Relaxed structures: GeBi2Te4 on CdPSe3

In the stack, the two sheets are strained by up to about 3% to share a cell.

The stack (Bi18Cd8Ge9P8Se24Te36), relaxed in r2SCAN+rVV10:
103
Lattice="13.0071 0 0 -6.5036 11.2645 0 0 0 32.1941" pbc="T T F"
Se -1.012 1.926 6.995
Se 5.49 1.927 6.997
Se 2.092 3.791 6.996
Se 8.593 3.791 6.995
Se -1.076 5.547 6.995
Se 5.427 5.546 6.996
Se -4.266 7.556 6.994
Se 2.237 7.56 6.996
Se -1.162 9.423 6.996
Se 5.342 9.424 6.995
Se -4.329 11.178 6.996
Se 2.174 11.181 6.995
P 0.001 3.755 7.639
P 6.504 3.755 7.643
P -3.253 9.385 7.639
P 3.251 9.389 7.639
Cd 3.251 1.878 8.715
Cd 9.755 1.877 8.715
Cd 0 7.509 8.717
Cd 6.505 7.509 8.715
Cd 0 0 8.83
Cd 6.506 0 8.828
Cd -3.253 5.634 8.827
Cd 3.251 5.631 8.827
P 0.003 3.755 9.904
P 6.504 3.755 9.909
P -3.254 9.383 9.903
P 3.25 9.39 9.903
Se -2.096 3.714 10.53
Se 4.327 7.591 10.534
Se -2.242 11.217 10.538
Se 1.076 1.964 10.561
Se 7.581 1.961 10.562
Se 4.413 3.718 10.564
Se 1.009 5.585 10.561
Se 7.519 5.588 10.557
Se -2.169 7.596 10.557
Se -5.344 9.351 10.559
Se 1.162 9.351 10.56
Se 4.272 11.214 10.557
Te 0.308 0.169 14.186
Te 4.652 0.174 14.207
Te 8.979 0.17 14.187
Te -1.855 3.927 14.209
Te 2.477 3.924 14.186
Te 6.812 3.924 14.192
Te -4.029 7.677 14.188
Te 0.308 7.678 14.187
Te 4.651 7.681 14.208
Bi 0.312 2.672 15.933
Bi 4.647 2.674 15.934
Bi 8.979 2.671 15.935
Bi -1.858 6.43 15.933
Bi 2.477 6.427 15.934
Bi 6.814 6.428 15.934
Bi -4.028 10.182 15.934
Bi 0.311 10.184 15.933
Bi 4.647 10.184 15.934
Te 2.478 1.421 18.037
Te 6.814 1.422 18.036
Te 11.149 1.422 18.037
Te 0.311 5.176 18.036
Te 4.644 5.178 18.037
Te 8.982 5.175 18.038
Te -1.859 8.932 18.037
Te 2.479 8.93 18.037
Te 6.814 8.932 18.035
Ge 0.305 0.169 19.694
Ge 4.645 0.166 19.693
Ge 8.987 0.168 19.695
Ge -1.859 3.926 19.694
Ge 2.473 3.93 19.694
Ge 6.819 3.93 19.694
Ge -4.026 7.676 19.695
Ge 0.311 7.676 19.695
Ge 4.645 7.681 19.694
Te 0.31 2.673 21.349
Te 4.646 2.673 21.349
Te 8.982 2.673 21.349
Te -1.858 6.428 21.349
Te 2.478 6.428 21.349
Te 6.814 6.428 21.349
Te -4.026 10.183 21.349
Te 0.31 10.182 21.349
Te 4.646 10.183 21.349
Bi 2.478 1.422 23.453
Bi 6.813 1.422 23.453
Bi 11.149 1.422 23.453
Bi 0.31 5.176 23.453
Bi 4.646 5.176 23.453
Bi 8.981 5.176 23.453
Bi -1.858 8.932 23.453
Bi 2.478 8.932 23.453
Bi 6.814 8.932 23.453
Te 0.31 0.17 25.189
Te 4.646 0.17 25.189
Te 8.982 0.17 25.189
Te -1.858 3.925 25.189
Te 2.478 3.925 25.189
Te 6.813 3.925 25.189
Te -4.026 7.68 25.189
Te 0.31 7.68 25.189
Te 4.646 7.68 25.189
